Relaxed structures from a DFT study of one Re atom on free-standing pristine monolayer 1T-ZrS2

They can include metastable forms and reference structures, such as a clean host or a free molecule. Learned potentials proposed many of the starting structures, and made any amorphous part.

A slab (ReS32Zr16, net moment 3 μB), relaxed in r2SCAN+rVV10:
49
Lattice="14.7135 0 0 -7.3568 12.7423 0 0 0 17" pbc="T T F"
S 6.446 12.216 6.701
S 0.912 2.656 6.856
S 4.595 2.654 6.862
S 8.263 2.663 6.868
S 11.962 2.651 6.869
S 2.761 5.836 6.882
S 6.437 5.829 6.867
S 10.107 5.836 6.883
S -0.922 5.85 6.887
S -2.752 9.021 6.887
S 0.912 9.024 6.882
S 4.603 9.028 6.853
S 8.277 9.037 6.867
S -4.602 12.205 6.858
S -0.924 12.219 6.882
S 2.764 12.218 6.857
Zr 2.758 1.599 8.248
Zr 10.077 1.606 8.243
Zr 6.426 7.932 8.243
Zr 13.798 1.529 8.291
Zr 6.427 1.579 8.34
Zr -2.752 4.765 8.31
Zr 0.911 4.771 8.306
Zr 4.579 4.778 8.336
Zr -4.606 7.981 8.306
Zr 2.766 7.987 8.302
Zr 0.937 11.147 8.303
Zr -2.775 11.155 8.307
Zr 4.679 11.197 8.256
Zr 8.223 11.183 8.297
Zr 8.295 4.795 8.353
Zr -0.924 7.965 8.359
S 8.29 0.536 9.749
S -0.921 3.677 9.743
S 4.608 6.915 9.748
S -4.633 10.107 9.745
S 2.799 10.113 9.727
S 4.586 0.537 9.755
S 0.99 0.572 9.833
S 2.757 3.703 9.754
S 6.427 3.714 9.758
S 10.112 3.712 9.753
S -2.771 6.897 9.758
S 0.934 6.897 9.754
S 8.269 6.903 9.753
S -0.917 10.106 9.754
S 11.853 0.599 9.871
S 6.445 9.973 9.862
Re 6.419 12.205 10.299

A slab (ReS32Zr16, net moment 3 μB), relaxed in r2SCAN+rVV10:
49
Lattice="14.7135 0 0 -7.3568 12.7423 0 0 0 17" pbc="T T F"
S 0.919 2.646 6.839
S -0.946 5.828 6.845
S 2.782 5.826 6.848
S 8.27 8.872 6.75
S -2.766 9.032 6.839
S 4.604 9.031 6.839
S 0.916 9.055 6.845
S -4.466 12.294 6.752
S 6.308 12.285 6.752
S 4.646 2.679 6.877
S 8.274 2.655 6.897
S 11.902 2.678 6.872
S 6.442 5.785 6.875
S 10.107 5.785 6.873
S -0.878 12.245 6.876
S 2.714 12.247 6.872
Zr -6.433 11.148 7.817
Zr 2.824 1.641 8.244
Zr 13.726 1.642 8.237
Zr 6.428 7.88 8.24
Zr 10.119 7.886 8.236
Zr -2.692 11.188 8.243
Zr 4.522 11.19 8.238
Zr -2.755 4.784 8.347
Zr 0.915 4.797 8.257
Zr -0.913 7.96 8.264
Zr 2.744 7.962 8.255
Zr 0.914 11.142 8.348
Zr 6.469 1.612 8.4
Zr 10.082 1.612 8.396
Zr 8.276 4.743 8.4
Zr 4.585 4.783 8.353
S -0.901 3.705 9.737
S 2.734 3.708 9.742
S -2.763 6.926 9.74
S 0.917 6.903 9.726
S 4.593 6.93 9.739
S -0.941 10.079 9.742
S 2.779 10.076 9.736
S 4.56 0.512 9.756
S 8.273 0.509 9.822
S 11.987 0.512 9.75
S 0.914 0.616 9.811
S 6.414 3.73 9.821
S 10.133 3.73 9.822
S 8.274 6.944 9.751
S -4.535 10.048 9.799
S 6.363 10.048 9.812
Re 8.271 11.153 10.25

A slab (ReS32Zr16, net moment 3 μB), relaxed in r2SCAN+rVV10:
49
Lattice="14.7135 0 0 -7.3568 12.7423 0 0 0 17" pbc="T T F"
S 0.918 2.622 6.701
S 4.594 2.615 6.853
S 8.274 2.616 6.882
S 11.955 2.615 6.853
S -0.91 5.8 6.865
S 2.746 5.8 6.865
S 6.435 5.798 6.866
S 10.114 5.799 6.865
S -2.767 8.978 6.883
S 0.918 8.996 6.891
S 4.602 8.978 6.883
S 8.274 8.964 6.868
S -4.606 12.175 6.867
S -0.916 12.164 6.888
S 2.751 12.164 6.887
S 6.441 12.175 6.866
Zr 8.274 11.057 8.243
Zr -0.85 1.599 8.267
Zr 2.686 1.599 8.267
Zr 6.42 1.553 8.307
Zr 10.129 1.553 8.306
Zr 0.917 4.688 8.308
Zr 4.608 4.734 8.253
Zr 8.274 4.729 8.331
Zr 11.94 4.734 8.252
Zr -4.574 7.923 8.347
Zr -0.917 7.912 8.307
Zr 2.752 7.912 8.307
Zr 6.409 7.923 8.347
Zr -2.767 11.131 8.309
Zr 4.601 11.13 8.309
Zr 0.917 11.107 8.363
S 4.555 0.512 9.734
S 11.993 0.512 9.734
S 8.274 0.509 9.757
S -0.996 3.728 9.842
S 2.832 3.728 9.844
S 6.42 3.679 9.752
S 10.129 3.679 9.752
S 0.918 6.825 9.751
S 8.275 6.849 9.757
S -2.763 6.855 9.758
S 4.598 6.855 9.758
S -4.609 10.049 9.75
S -0.935 10.041 9.76
S 2.771 10.041 9.76
S 6.444 10.049 9.75
S 0.917 0.356 9.886
Re 0.918 2.589 10.299

A slab (ReS32Zr16, net moment 3 μB), relaxed in r2SCAN+rVV10:
49
Lattice="14.7135 0 0 -7.3568 12.7423 0 0 0 17" pbc="T T F"
S 8.241 8.723 6.449
S 11.673 2.779 6.45
S 1.08 2.715 6.627
S -0.924 5.832 6.615
S 10.028 5.791 6.62
S -2.77 9.029 6.615
S -4.467 12.323 6.627
S 2.796 5.851 6.719
S 4.57 9 6.665
S 0.972 9.059 6.671
S -0.893 12.241 6.72
S 2.72 12.204 6.666
S 8.202 2.635 6.766
S 6.382 5.789 6.766
S 6.507 12.254 6.77
S 4.485 2.591 6.899
Zr -1.033 1.925 7.607
Zr -6.208 10.889 7.605
Zr -0.896 7.98 7.963
Zr 10.121 1.582 8.136
Zr 0.939 4.826 8.112
Zr 11.877 4.839 8.054
Zr 10.128 7.87 8.051
Zr 6.429 7.976 8.136
Zr -2.71 11.146 8.112
Zr 4.55 11.125 8.068
Zr 6.364 1.594 8.218
Zr 4.56 4.717 8.216
Zr 8.212 4.743 8.195
Zr 2.776 7.964 8.171
Zr 0.925 11.167 8.173
Zr 2.471 1.429 8.448
Re 7.11 12.601 9.201
S 12.132 0.591 9.427
S -0.975 3.667 9.396
S -4.671 10.068 9.395
S 6.577 10.215 9.425
S -2.753 6.908 9.487
S 0.867 6.928 9.533
S -0.925 10.032 9.534
S 4.562 0.422 9.642
S 8.309 0.519 9.607
S 2.645 3.744 9.642
S 10.152 3.718 9.561
S 4.602 6.94 9.606
S 8.294 6.937 9.56
S 2.806 10.116 9.604
S 6.422 3.71 9.681
S 1.223 0.711 10.551

A slab (ReS32Zr16, net moment 3 μB), relaxed in r2SCAN+rVV10:
49
Lattice="14.7135 0 0 -7.3568 12.7423 0 0 0 17" pbc="T T F"
S 1.363 2.841 6.679
S 11.509 2.84 6.681
S -0.921 5.803 7.047
S 2.857 5.911 7.135
S 10.013 5.91 7.135
Zr -0.92 2.103 7.161
S 4.647 2.648 7.196
S 8.222 2.647 7.196
S 6.435 5.835 7.21
S -2.812 9.016 7.175
S 0.969 9.016 7.176
S -4.703 12.142 7.25
S -0.922 12.179 7.202
S 4.601 9.067 7.301
S 8.269 9.068 7.3
S 2.86 12.143 7.251
S 6.434 12.268 7.318
Zr 1.03 4.831 8.426
Zr 11.839 4.83 8.425
Zr 2.745 1.567 8.53
Zr 10.119 1.566 8.532
Zr -0.923 7.956 8.513
Zr 6.434 1.575 8.643
Zr 4.623 4.783 8.645
Zr 8.246 4.784 8.646
Zr -2.775 11.128 8.623
Zr 0.932 11.125 8.623
Zr 2.808 8.019 8.715
Zr 6.435 7.997 8.662
Zr 10.064 8.02 8.713
Zr 4.66 11.204 8.912
Zr 8.211 11.203 8.912
Re 13.794 0.687 9.363
S -0.921 3.241 9.404
S 4.566 0.536 10.026
S 8.303 0.537 10.027
S 2.662 3.71 9.966
S 10.208 3.71 9.966
S -2.711 6.797 9.97
S 0.867 6.797 9.97
S -0.922 10.021 10.026
S 6.435 3.704 10.098
S 4.578 6.852 10.119
S 8.293 6.851 10.118
S -4.511 10.059 10.19
S 2.667 10.06 10.191
S 1.17 0.536 10.321
S 11.703 0.537 10.321
S 6.435 9.908 10.26

A slab (ReS32Zr16, net moment 3 μB), relaxed in r2SCAN+rVV10:
49
Lattice="14.7135 0 0 -7.3568 12.7423 0 0 0 17" pbc="T T F"
S 6.219 12.356 6.431
S 11.536 2.94 6.547
S 1.232 2.797 6.771
S -0.946 5.953 6.832
S 2.777 12.202 6.93
S 2.897 5.893 6.976
S 0.962 9.054 6.953
S 8.192 2.675 7.104
S 9.942 5.951 7.113
S 4.787 8.915 7.06
S 4.511 2.559 7.233
S 6.448 5.821 7.225
S -2.906 9.107 7.156
S -1.064 12.205 7.15
Zr -1.05 2.022 7.386
S 8.282 9.13 7.579
S -5.134 12.059 7.594
Zr 0.932 4.862 8.238
Zr 4.791 11.176 8.223
Zr 10.135 1.615 8.31
Zr -2.786 4.87 8.286
Zr -0.904 8.021 8.348
Zr 0.981 11.176 8.397
Re 0.01 0.001 8.492
Zr 2.792 8.009 8.45
Zr 6.373 1.568 8.61
Zr 4.559 4.733 8.553
Zr 8.258 4.728 8.658
Zr 10.137 7.881 8.72
Zr -2.788 11.132 8.688
Zr 2.573 1.568 8.796
Zr 6.417 7.879 8.76
S 12.503 0.689 9.404
S -0.932 3.618 9.425
Zr 8.386 10.721 9.619
S 10.259 3.635 9.846
S 0.905 6.92 9.777
S 2.844 10.183 9.772
S 8.419 0.54 9.855
S 2.567 3.833 9.944
S -2.59 6.797 9.892
S -0.84 10.07 9.898
S 4.455 6.85 10.025
S 4.583 0.539 10.082
S 6.391 3.691 10.051
S 8.298 6.792 10.171
S 6.116 9.933 10.244
S -4.187 9.811 10.452
S 1.134 0.386 10.569

A slab (ReS32Zr16, net moment 3 μB), relaxed in r2SCAN+rVV10:
49
Lattice="14.7135 0 0 -7.3568 12.7423 0 0 0 17" pbc="T T F"
S 6.121 12.035 6.451
S 0.928 9.033 7.319
S 4.546 2.626 7.392
S -0.942 5.808 7.437
S 2.748 5.804 7.39
S -2.801 9.025 7.439
S 4.706 8.998 7.357
S -0.959 12.223 7.392
S 2.786 12.321 7.356
S 8.275 2.71 7.463
S 6.484 5.816 7.464
S 10.103 5.837 7.511
S 0.775 2.528 7.57
S 12.02 2.676 7.6
S 8.326 9.075 7.604
S -4.782 12.151 7.573
Re 0.241 0.139 7.796
Zr 4.879 11.313 8.553
Zr 6.426 1.575 8.826
Zr 4.576 4.781 8.823
Zr -0.86 8 8.807
Zr 2.792 8.025 8.781
Zr 0.988 11.15 8.782
Zr 2.802 1.62 8.926
Zr 10.061 1.598 8.884
Zr 0.923 4.766 8.861
Zr -2.776 4.874 8.942
Zr -4.526 7.904 8.948
Zr 6.413 7.917 8.887
Zr -2.769 11.161 8.863
Zr 8.247 4.763 9.034
Zr 13.559 1.855 9.389
Zr 8.383 10.818 9.392
S 2.867 10.152 10.1
S 0.843 0.49 10.225
S 0.969 6.952 10.233
S -0.852 10.108 10.234
S 4.629 0.54 10.332
S 8.244 0.502 10.279
S 2.78 3.743 10.331
S 6.379 3.685 10.325
S 4.554 6.89 10.279
S 11.819 0.422 10.371
S 10.122 3.714 10.382
S -2.676 6.95 10.38
S 8.275 6.91 10.384
S 6.272 10.027 10.373
S -0.89 4.019 10.546
S -4.322 9.965 10.549

A slab (ReS32Zr16, net moment 3 μB), relaxed in r2SCAN+rVV10:
49
Lattice="14.7135 0 0 -7.3568 12.7423 0 0 0 17" pbc="T T F"
S 1.194 2.779 6.452
S 4.626 8.726 6.45
S 11.79 2.713 6.627
S -0.92 5.833 6.612
S 2.841 5.793 6.62
S 0.926 9.03 6.613
S 2.625 12.325 6.629
S 10.071 5.852 6.714
S 8.296 9.003 6.664
S -2.818 9.06 6.668
S -4.568 12.206 6.666
S -0.952 12.244 6.716
S 4.665 2.637 6.764
S 6.486 5.79 6.762
S 6.36 12.255 6.776
S 8.384 2.592 6.897
Zr -0.812 1.926 7.611
Zr 4.363 10.889 7.612
Zr -0.949 7.982 7.96
Zr 2.749 1.585 8.135
Zr -2.783 4.828 8.105
Zr 0.991 4.841 8.054
Zr 2.74 7.87 8.056
Zr 6.44 7.977 8.13
Zr -6.394 11.124 8.072
Zr 0.865 11.146 8.108
Zr 6.505 1.595 8.216
Zr 4.655 4.745 8.193
Zr 8.308 4.719 8.215
Zr 10.095 7.963 8.167
Zr -2.769 11.169 8.169
Zr 10.394 1.432 8.449
Re 5.761 12.602 9.205
S 0.737 0.593 9.428
S -0.873 3.67 9.396
S 2.822 10.069 9.397
S 6.292 10.213 9.427
S -2.714 6.929 9.529
S 0.905 6.91 9.488
S -0.92 10.034 9.531
S 8.304 0.423 9.641
S 4.56 0.52 9.606
S 2.717 3.719 9.561
S 10.223 3.747 9.64
S 4.576 6.937 9.56
S 8.267 6.941 9.603
S -4.649 10.116 9.602
S 6.447 3.712 9.679
S 11.64 0.708 10.55

A slab (ReS32Zr16, net moment 3 μB), relaxed in r2SCAN+rVV10:
49
Lattice="14.7135 0 0 -7.3568 12.7423 0 0 0 17" pbc="T T F"
S 6.658 12.361 6.431
S 1.339 2.942 6.554
S 11.637 2.799 6.774
S -0.897 5.953 6.839
S -4.618 12.203 6.932
S 9.973 5.892 6.981
S -2.805 9.053 6.958
S 4.677 2.674 7.111
S 2.928 5.951 7.12
S 8.083 8.914 7.064
S 8.359 2.559 7.237
S 6.422 5.821 7.23
S 1.063 9.108 7.164
S -0.779 12.204 7.155
Zr -0.794 2.026 7.385
S 4.587 9.128 7.582
S 3.3 12.061 7.597
Zr -2.777 4.863 8.247
Zr 8.077 11.174 8.224
Zr 2.728 1.611 8.32
Zr 0.943 4.869 8.295
Zr -0.94 8.019 8.353
Zr -2.827 11.178 8.401
Re 12.873 0.003 8.496
Zr 10.077 8.012 8.453
Zr 6.497 1.568 8.613
Zr 8.309 4.735 8.557
Zr 4.611 4.722 8.661
Zr 2.735 7.88 8.728
Zr 0.94 11.127 8.697
Zr 10.295 1.567 8.797
Zr 6.45 7.877 8.767
S 0.376 0.692 9.406
S -0.912 3.615 9.429
Zr 4.484 10.725 9.619
S -2.75 6.922 9.783
S -4.688 10.183 9.776
S 4.452 0.539 9.86
S 2.613 3.636 9.854
S 10.304 3.831 9.948
S 0.747 6.797 9.899
S -1.004 10.069 9.905
S 8.415 6.849 10.03
S 8.289 0.539 10.085
S 6.479 3.69 10.056
S 4.574 6.791 10.177
S 6.754 9.934 10.247
S 2.347 9.813 10.459
S 11.743 0.391 10.569

A slab (ReS32Zr16, net moment 3 μB), relaxed in r2SCAN+rVV10:
49
Lattice="14.7135 0 0 -7.3568 12.7423 0 0 0 17" pbc="T T F"
S 6.75 12.036 6.452
S -2.772 9.034 7.321
S 8.323 2.627 7.396
S -0.902 5.809 7.437
S 10.12 5.804 7.393
S 0.956 9.027 7.438
S 8.166 8.998 7.359
S -0.886 12.225 7.394
S -4.629 12.32 7.359
S 4.595 2.709 7.466
S 2.767 5.836 7.509
S 6.388 5.815 7.466
S 12.094 2.529 7.57
S 0.851 2.676 7.6
S 4.545 9.074 7.601
S 2.938 12.153 7.571
Re 12.627 0.141 7.794
Zr 7.993 11.312 8.553
Zr 6.444 1.575 8.83
Zr 8.295 4.781 8.83
Zr -4.634 8.025 8.784
Zr -0.983 7.999 8.807
Zr -2.83 11.149 8.785
Zr 2.809 1.599 8.888
Zr 10.067 1.621 8.928
Zr 11.947 4.767 8.863
Zr 0.932 4.875 8.943
Zr 2.681 7.905 8.944
Zr 6.456 7.916 8.889
Zr 0.924 11.16 8.865
Zr 4.623 4.763 9.033
Zr -0.689 1.856 9.386
Zr 4.485 10.818 9.388
S -4.712 10.153 10.103
S 12.029 0.488 10.222
S -2.813 6.953 10.236
S -0.991 10.108 10.237
S 4.625 0.502 10.282
S 8.242 0.54 10.335
S 6.489 3.686 10.328
S 10.09 3.742 10.334
S 8.315 6.892 10.282
S 1.05 0.423 10.371
S 2.748 3.715 10.382
S 4.594 6.911 10.382
S 0.834 6.951 10.38
S 6.596 10.028 10.372
S -0.953 4.019 10.547
S 2.48 9.965 10.548

A slab (ReS32Zr16, net moment 3 μB), relaxed in r2SCAN+rVV10:
49
Lattice="14.7135 0 0 -7.3568 12.7423 0 0 0 17" pbc="T T F"
S 6.436 12.21 6.33
S 1.051 2.853 7.536
S 11.82 2.853 7.536
S 4.492 8.814 7.537
S 8.378 8.813 7.536
S -4.363 12.229 7.537
S 2.521 12.228 7.536
S 4.647 2.685 7.676
S 8.223 2.685 7.676
S 2.765 5.837 7.71
S 6.435 5.783 7.676
S 10.105 5.836 7.71
S -0.921 5.87 7.747
S -2.735 9.013 7.747
S 0.892 9.012 7.746
S -0.922 12.222 7.71
Re 6.435 12.212 8.407
Zr -0.921 2.061 8.811
Zr -6.034 10.917 8.812
Zr 4.191 10.917 8.814
Zr 2.758 1.595 9.007
Zr 10.111 1.595 9.006
Zr 6.435 7.962 9.008
Zr 6.436 1.605 9.179
Zr 4.606 4.773 9.18
Zr 8.264 4.774 9.179
Zr -2.804 4.858 9.199
Zr 0.96 4.859 9.199
Zr -4.552 7.888 9.198
Zr 2.71 7.888 9.198
Zr -0.922 7.965 9.16
Zr -2.671 11.149 9.2
Zr 0.827 11.148 9.199
S 0.73 0.423 10.102
S 12.141 0.424 10.102
S 6.435 10.306 10.102
S 4.533 0.572 10.564
S 8.338 0.572 10.563
S 2.76 3.643 10.564
S 10.111 3.643 10.563
S 6.435 3.717 10.637
S -0.921 3.76 10.618
S 4.661 6.938 10.564
S 8.209 6.938 10.564
S -4.563 10.067 10.619
S 2.719 10.067 10.619
S -2.753 6.907 10.67
S 0.91 6.908 10.67
S -0.921 10.08 10.671

A slab (ReS32Zr16, net moment 3 μB), relaxed in r2SCAN+rVV10:
49
Lattice="14.7135 0 0 -7.3568 12.7423 0 0 0 17" pbc="T T F"
S 1.048 2.735 6.752
S 11.823 2.733 6.753
S -0.922 5.833 6.843
S 6.434 12.056 6.751
S -4.606 12.216 6.839
S -0.923 12.242 6.849
S 2.764 12.216 6.841
S 4.642 2.691 6.878
S 8.228 2.692 6.877
S 6.435 5.842 6.904
S 2.81 5.864 6.879
S 10.06 5.863 6.879
S -2.787 9.013 6.851
S 0.943 9.013 6.851
S 4.602 8.971 6.88
S 8.269 8.97 6.88
Zr 13.793 1.59 7.817
Zr 2.827 1.629 8.239
Zr 10.04 1.63 8.237
Zr 0.988 4.827 8.241
Zr 11.882 4.826 8.24
Zr 4.591 11.07 8.242
Zr 8.278 11.071 8.241
Zr -0.924 7.981 8.26
Zr -2.751 11.147 8.265
Zr 0.904 11.146 8.263
Zr 6.433 1.587 8.352
Zr 4.629 4.797 8.406
Zr 8.242 4.797 8.406
Zr 6.435 7.927 8.408
Zr -4.594 7.973 8.355
Zr 2.748 7.973 8.356
S 4.574 0.523 9.743
S 8.296 0.522 9.74
S -2.739 6.891 9.741
S 0.895 6.892 9.742
S -4.602 10.113 9.745
S -0.922 10.09 9.73
S 2.756 10.114 9.744
S 0.988 0.493 9.804
S 11.881 0.495 9.808
S 2.72 3.697 9.756
S 6.434 3.694 9.83
S 10.149 3.697 9.754
S -0.922 3.801 9.814
S 4.574 6.917 9.827
S 8.294 6.918 9.829
S 6.435 10.132 9.757
Re -0.922 1.595 10.249

A slab (ReS32Zr16, net moment 3 μB), relaxed in r2SCAN+rVV10:
49
Lattice="14.7135 0 0 -7.3568 12.7423 0 0 0 17" pbc="T T F"
S 2.498 12.261 6.687
S 6.736 12.274 6.675
S 1.034 2.71 6.847
S 8.188 2.706 6.841
S 11.97 2.681 6.779
S -0.872 5.893 6.87
S 10.097 5.893 6.866
S -2.745 9.048 6.896
S 4.609 2.739 6.993
S 1.043 9.036 7.031
S 8.179 9.036 7.028
S -4.615 12.221 7.001
S -0.878 12.22 7
S 2.833 5.968 7.055
S 6.388 5.967 7.051
S 4.617 9.564 7.609
Re 4.622 12.056 7.63
Zr -0.866 1.57 8.181
Zr 10.092 1.573 8.173
Zr -2.745 4.774 8.238
Zr 0.899 4.749 8.319
Zr 8.324 4.751 8.309
Zr 2.783 1.594 8.382
Zr 6.439 1.596 8.381
Zr -4.559 8.005 8.36
Zr -0.932 8.003 8.361
Zr -2.748 11.169 8.371
Zr 4.61 4.792 8.53
Zr 1.04 11.182 8.466
Zr 8.167 11.181 8.462
Zr 2.662 7.931 8.6
Zr 6.562 7.928 8.597
S 11.965 0.584 9.656
S -0.929 3.724 9.697
S 10.148 3.722 9.692
S 0.854 0.601 9.801
S 4.612 0.569 9.83
S 8.368 0.604 9.796
S 2.723 3.735 9.847
S 6.502 3.735 9.842
S -2.746 6.876 9.751
S -4.548 10.091 9.79
S -0.947 10.092 9.793
Zr 4.62 10.746 9.833
S 0.83 6.859 9.879
S 8.394 6.854 9.874
S 4.612 6.966 9.966
S 2.335 9.938 10.319
S 6.896 9.929 10.325

A slab (ReS32Zr16, net moment 3 μB), relaxed in r2SCAN+rVV10:
49
Lattice="14.7135 0 0 -7.3568 12.7423 0 0 0 17" pbc="T T F"
S 1.362 2.825 6.68
S 11.516 2.824 6.678
S -0.918 5.79 7.036
S 2.865 5.899 7.127
S 10.012 5.899 7.127
Zr -0.918 2.009 7.168
S 4.639 2.664 7.213
S 8.239 2.666 7.211
S -2.808 9.022 7.157
S 0.97 9.02 7.156
S -4.674 12.155 7.202
S -0.919 12.189 7.171
S 2.838 12.154 7.201
S 6.439 5.879 7.254
S 4.62 9.031 7.306
S 8.257 9.032 7.307
S 6.437 12.172 7.343
Zr 1.032 4.826 8.405
Zr 11.846 4.828 8.403
Zr 2.643 1.574 8.537
Zr 10.235 1.575 8.536
Zr -0.919 7.965 8.472
Zr 6.441 1.587 8.633
Zr 4.625 4.751 8.644
Zr 8.253 4.752 8.645
Zr -2.748 11.162 8.62
Zr 0.911 11.16 8.617
Zr 2.795 8.004 8.688
Zr 10.082 8.007 8.689
Zr 6.439 7.983 8.765
Zr -6.398 11.187 8.823
Zr 4.561 11.182 8.822
Re 13.795 0.699 9.371
S -0.918 3.189 9.392
S -2.696 6.788 9.95
S 0.859 6.789 9.949
S 4.569 0.537 10
S 8.308 0.534 10
S 2.65 3.72 9.974
S 10.228 3.718 9.972
S -0.918 10.018 10.008
S 6.439 3.707 10.108
S 4.566 6.863 10.135
S 8.311 6.864 10.136
S -4.495 10.05 10.157
S 2.658 10.049 10.155
S 6.438 10.076 10.222
S 1.2 0.487 10.322
S 11.677 0.487 10.319
